Relaxed structures from a DFT study of the reaction O-SiMe3* + Sn(NMe2)4 → O-Sn(NMe2)3* + SiMe3(NMe2) (inhibitor's displacement; following O-H* + SiMe3(NMe2) → O-SiMe3* + HNMe2; the grafted Si is bonded to one O of the surface) on α-cristobalite SiO2(101) with 4.9 single silanols per nm²

They can include metastable forms and reference structures, such as a clean host or a free molecule. Learned potentials proposed many of the starting structures, and made any amorphous part.

A slab (C6H33N3O64Si32Sn), relaxed in r2SCAN+rVV10 with the first 40 atoms held:
139
Lattice="12.8567 0 0 -2.0524 12.6918 0 0 0 27.5" pbc="T T F"
H 7.08 2.814 6
H 3.353 5.987 6
H -0.375 9.16 6
H 8.755 12.333 6
H 1.73 0.184 6.474
H 10.859 3.357 6.474
H 7.132 6.53 6.474
H 3.405 9.703 6.474
O 5.86 1.102 7.332
O 2.133 4.275 7.332
O 11.262 7.448 7.332
O 7.535 10.621 7.332
Si 6.589 2.542 7.355
Si 2.862 5.715 7.355
Si -0.866 8.888 7.355
Si 8.264 12.061 7.355
Si 2.254 0.294 7.843
O 9.266 0.518 7.774
Si 11.383 3.467 7.843
O 5.539 3.691 7.774
Si 7.656 6.64 7.843
O 1.812 6.864 7.774
Si 3.929 9.813 7.843
O 10.942 10.037 7.774
O 0 2.816 7.898
O 9.129 5.989 7.898
O 5.402 9.162 7.898
O 1.675 12.335 7.898
Si 5.232 0.017 8.345
O 2.383 1.84 8.29
Si 1.505 3.19 8.345
O 11.512 5.013 8.29
Si 10.634 6.363 8.345
O 7.785 8.186 8.29
Si 6.907 9.536 8.345
O 4.058 11.358 8.29
O 7.806 2.577 8.414
O 4.078 5.75 8.414
O 0.351 8.923 8.414
O 9.48 12.096 8.414
Si 10.774 11.238 8.847
Si 9.109 1.72 8.853
O 10.408 2.679 8.863
Si 5.376 4.889 8.854
O 6.679 5.846 8.865
Si 1.652 8.066 8.856
O 2.955 9.02 8.864
O -0.775 12.188 8.866
O 5.245 0.651 9.835
O 1.52 3.848 9.811
O 10.672 7.005 9.823
O 6.925 10.172 9.826
O 5.184 4.294 10.346
O 10.517 10.661 10.333
O 8.954 1.151 10.357
O 1.475 7.51 10.366
O 0.127 2.14 11.242
O 9.21 5.331 11.215
O 1.758 11.658 11.214
Si 4.597 0.383 11.293
Si 0.876 3.578 11.257
Si 9.997 6.746 11.258
O 5.492 8.504 11.26
Si 6.27 9.926 11.276
O -0.166 4.764 11.606
O 8.975 7.946 11.595
O 5.255 11.129 11.62
O 3.584 1.584 11.677
Si 11.051 10.833 11.848
Si 9.426 1.365 11.893
Si 5.667 4.5 11.878
Si 1.936 7.709 11.907
O -0.339 10.183 11.971
O 7.148 3.904 12.116
O 10.9 0.768 12.17
O 5.777 6.069 12.235
O 3.409 7.108 12.171
O 9.537 2.933 12.273
O 2.058 3.635 12.348
O 2.023 9.265 12.334
Si 1.169 10.643 12.339
O -1.661 12.389 12.258
O 5.76 0.368 12.419
Si 12.462 1.104 12.384
Si 8.687 4.3 12.358
O 11.148 6.753 12.396
Si 4.968 7.455 12.385
O 7.447 9.943 12.386
Si -0.383 5.894 12.747
Si 8.754 9.067 12.743
O 8.361 0.593 12.825
Si 3.341 2.745 12.787
O 0.885 6.894 12.839
O 10.034 10.051 12.841
Si 5.066 12.248 12.781
O 4.644 3.712 12.853
O 1.249 11.409 13.74
O -0.111 1.773 13.845
O 8.895 5.013 13.816
O 5.213 8.085 13.864
H 0.829 1.826 14.094
H 6.133 8.252 14.112
O 2.887 2.157 14.217
H 9.8 4.977 14.156
O -0.716 5.174 14.173
H 8.676 7.405 14.237
O 8.413 8.33 14.159
H -0.363 4.286 14.302
O 4.978 11.596 14.253
H 4.369 10.863 14.484
H 3.416 1.52 14.795
H 1.956 8.551 14.941
H -1.234 11.572 14.868
H 6.068 0.717 15.365
H 3.528 7.999 15.52
Sn 1.648 11.378 15.648
C 2.688 8.658 15.744
N 3.178 10.041 15.814
H 10.737 10.487 15.939
C -1.343 11.26 15.908
H 5.436 2.262 15.961
N 4.076 0.671 16.063
C 5.448 1.178 16.13
N -0.091 10.724 16.418
H -1.709 12.123 16.486
H 2.217 8.328 16.68
H 4.993 9.558 16.724
C 4.132 10.209 16.908
H 4.498 11.236 16.94
H 2.24 0.818 17.098
H 5.911 0.997 17.11
H 3.215 2.291 17.076
C 3.261 1.2 17.16
C -0.151 10.358 17.818
H 3.718 9.943 17.891
H -0.9 9.571 17.968
H 3.669 0.953 18.149
H 0.81 9.961 18.157
H -0.424 11.198 18.477

A slab (C6H33N3O64Si32Sn), relaxed in r2SCAN+rVV10 with the first 40 atoms held:
139
Lattice="12.8567 0 0 -2.0524 12.6918 0 0 0 27.5" pbc="T T F"
H 7.08 2.814 6
H 3.353 5.987 6
H -0.375 9.16 6
H 8.755 12.333 6
H 1.73 0.184 6.474
H 10.859 3.357 6.474
H 7.132 6.53 6.474
H 3.405 9.703 6.474
O 5.86 1.102 7.332
O 2.133 4.275 7.332
O 11.262 7.448 7.332
O 7.535 10.621 7.332
Si 6.589 2.542 7.355
Si 2.862 5.715 7.355
Si -0.866 8.888 7.355
Si 8.264 12.061 7.355
Si 2.254 0.294 7.843
O 9.266 0.518 7.774
Si 11.383 3.467 7.843
O 5.539 3.691 7.774
Si 7.656 6.64 7.843
O 1.812 6.864 7.774
Si 3.929 9.813 7.843
O 10.942 10.037 7.774
O 0 2.816 7.898
O 9.129 5.989 7.898
O 5.402 9.162 7.898
O 1.675 12.335 7.898
Si 5.232 0.017 8.345
O 2.383 1.84 8.29
Si 1.505 3.19 8.345
O 11.512 5.013 8.29
Si 10.634 6.363 8.345
O 7.785 8.186 8.29
Si 6.907 9.536 8.345
O 4.058 11.358 8.29
O 7.806 2.577 8.414
O 4.078 5.75 8.414
O 0.351 8.923 8.414
O 9.48 12.096 8.414
Si 10.775 11.238 8.846
Si 9.109 1.72 8.852
O 10.408 2.68 8.863
Si 5.376 4.889 8.853
O 6.679 5.846 8.865
Si 1.652 8.066 8.855
O 2.954 9.02 8.864
O -0.775 12.188 8.866
O 5.243 0.643 9.839
O 1.524 3.849 9.811
O 10.673 7.007 9.823
O 6.922 10.173 9.827
O 5.184 4.29 10.343
O 10.519 10.661 10.331
O 8.952 1.152 10.355
O 1.476 7.503 10.363
O 0.127 2.144 11.236
O 9.211 5.336 11.215
O 1.751 11.666 11.243
Si 4.599 0.387 11.3
Si 0.879 3.58 11.256
Si 9.999 6.749 11.258
O 5.481 8.514 11.26
Si 6.266 9.933 11.278
O -0.163 4.768 11.604
O 8.976 7.949 11.597
O 5.259 11.139 11.631
O 3.59 1.593 11.675
Si 11.051 10.841 11.845
Si 9.428 1.369 11.89
Si 5.671 4.503 11.873
Si 1.938 7.703 11.904
O -0.343 10.18 11.977
O 7.151 3.905 12.112
O 10.902 0.768 12.159
O 5.785 6.074 12.218
O 3.411 7.102 12.173
O -1.654 12.397 12.249
O 9.544 2.938 12.266
O 2.024 9.26 12.326
O 5.76 0.374 12.427
Si 12.462 1.107 12.378
O 2.058 3.637 12.352
Si 8.69 4.301 12.355
O 11.15 6.757 12.397
Si 4.97 7.456 12.381
O 7.442 9.937 12.39
Si 1.165 10.635 12.351
Si -0.382 5.894 12.745
Si 8.755 9.07 12.745
O 8.364 0.605 12.826
Si 3.346 2.752 12.786
O 0.885 6.896 12.84
O 10.03 10.062 12.836
Si 5.069 12.258 12.794
O 4.645 3.724 12.852
O -0.12 1.785 13.837
O 8.897 5.011 13.815
O 1.23 11.359 13.774
O 5.221 8.073 13.863
H 0.815 1.814 14.103
H 6.139 8.258 14.103
O 2.9 2.16 14.217
H 9.8 4.97 14.157
O -0.715 5.174 14.172
H 8.683 7.405 14.233
O 8.435 8.335 14.166
H -0.365 4.284 14.298
O 4.987 11.619 14.268
H 4.367 10.898 14.535
H -0.868 9.978 14.73
H 3.407 1.503 14.78
H 2.092 8.569 14.881
H 6.036 0.66 15.515
H 3.615 8.025 15.575
C 2.769 8.697 15.729
Sn 1.642 11.351 15.678
C -0.924 9.809 15.805
N 3.261 10.081 15.787
H 5.377 2.218 16.042
H -0.639 8.764 16.006
N 4.008 0.633 16.113
H 10.884 9.932 16.098
C 5.377 1.139 16.239
N -0.101 10.772 16.523
H 2.241 8.397 16.646
H 5.041 9.608 16.77
C 4.172 10.258 16.918
H 2.122 0.796 17.041
H 3.074 2.288 16.992
H 4.534 11.285 16.959
C 3.129 1.204 17.137
H 5.787 0.983 17.246
H 3.721 9.994 17.886
C -0.111 10.545 17.957
H 3.494 1.017 18.155
H 0.227 9.536 18.242
H -1.131 10.667 18.342
H 0.522 11.273 18.473

A slab (C6H33N3O64Si32Sn), relaxed in r2SCAN+rVV10 with the first 40 atoms held:
139
Lattice="12.8567 0 0 -2.0524 12.6918 0 0 0 27.5" pbc="T T F"
H 7.08 2.814 6
H 3.353 5.987 6
H -0.375 9.16 6
H 8.755 12.333 6
H 1.73 0.184 6.474
H 10.859 3.357 6.474
H 7.132 6.53 6.474
H 3.405 9.703 6.474
O 5.86 1.102 7.332
O 2.133 4.275 7.332
O 11.262 7.448 7.332
O 7.535 10.621 7.332
Si 6.589 2.542 7.355
Si 2.862 5.715 7.355
Si -0.866 8.888 7.355
Si 8.264 12.061 7.355
Si 2.254 0.294 7.843
O 9.266 0.518 7.774
Si 11.383 3.467 7.843
O 5.539 3.691 7.774
Si 7.656 6.64 7.843
O 1.812 6.864 7.774
Si 3.929 9.813 7.843
O 10.942 10.037 7.774
O 0 2.816 7.898
O 9.129 5.989 7.898
O 5.402 9.162 7.898
O 1.675 12.335 7.898
Si 5.232 0.017 8.345
O 2.383 1.84 8.29
Si 1.505 3.19 8.345
O 11.512 5.013 8.29
Si 10.634 6.363 8.345
O 7.785 8.186 8.29
Si 6.907 9.536 8.345
O 4.058 11.358 8.29
O 7.806 2.577 8.414
O 4.078 5.75 8.414
O 0.351 8.923 8.414
O 9.48 12.096 8.414
Si 10.776 11.24 8.843
Si 9.108 1.719 8.854
O 10.407 2.678 8.863
Si 5.375 4.89 8.855
O 6.679 5.845 8.866
Si 1.65 8.067 8.854
O 2.955 9.018 8.864
O -0.774 12.19 8.865
O 5.255 0.641 9.842
O 1.526 3.858 9.805
O 10.643 6.994 9.832
O 6.96 10.162 9.828
O 10.534 10.662 10.328
O 8.949 1.136 10.353
O 5.166 4.312 10.352
O 1.456 7.513 10.361
O 0.122 2.146 11.214
Si 0.879 3.579 11.246
O 5.505 8.484 11.243
O 1.782 11.63 11.212
Si 4.615 0.356 11.3
O 9.229 5.325 11.281
Si 10.005 6.747 11.292
Si 6.303 9.897 11.269
O -0.157 4.761 11.607
O 5.274 11.094 11.597
O 3.601 1.55 11.696
O 8.989 7.947 11.657
Si 11.075 10.853 11.836
Si 9.43 1.337 11.888
Si 5.663 4.485 11.884
Si 1.945 7.69 11.895
O -0.324 10.181 11.974
O 10.913 0.748 12.145
O 7.141 3.872 12.076
O 3.422 7.079 12.104
O -1.62 12.413 12.229
O 9.525 2.901 12.276
O 2.067 3.615 12.332
O 5.771 6.044 12.292
O 2.041 9.243 12.345
Si 1.187 10.623 12.339
O 5.776 0.318 12.435
Si 12.469 1.108 12.357
Si 8.672 4.268 12.382
O 11.185 6.761 12.398
Si 4.974 7.44 12.365
O 7.441 9.895 12.414
O 8.384 0.535 12.824
Si 3.341 2.726 12.786
Si -0.363 5.885 12.757
O 0.916 6.876 12.845
Si 8.798 9.089 12.796
O 10.045 10.113 12.834
Si 5.085 12.196 12.773
O 4.647 3.685 12.857
O 1.279 11.396 13.738
O -0.118 1.785 13.819
O 5.272 8.053 13.847
O 8.784 4.913 13.869
H 5.354 9.008 13.943
H 0.82 1.844 14.074
O 2.866 2.151 14.216
H 9.673 5.098 14.196
O -0.672 5.161 14.182
O 5.02 11.47 14.218
H -0.411 4.236 14.262
O 8.689 8.458 14.283
H 8.03 7.769 14.41
H 4.263 10.94 14.572
H 3.386 1.515 14.799
H -1.25 11.58 14.835
H 2.09 8.584 14.895
H 6.03 0.677 15.323
H 3.628 8.081 15.595
C 2.755 8.72 15.748
Sn 1.595 11.392 15.658
N 3.192 10.123 15.84
H 5.425 2.248 15.866
H 10.705 10.464 15.856
C -1.385 11.247 15.865
N 4.051 0.676 16.068
C 5.428 1.174 16.083
N -0.141 10.713 16.398
H -1.771 12.095 16.45
H 2.231 8.384 16.653
H 4.984 9.71 16.839
C 4.086 10.319 16.983
H 4.402 11.361 17.047
H 5.911 1.031 17.058
H 3.211 2.32 17.062
H 2.247 0.843 17.151
C 3.267 1.232 17.173
C -0.231 10.32 17.789
H -0.987 9.533 17.901
H 3.634 10.022 17.94
H 0.72 9.912 18.141
H 3.706 1.012 18.154
H -0.516 11.147 18.459
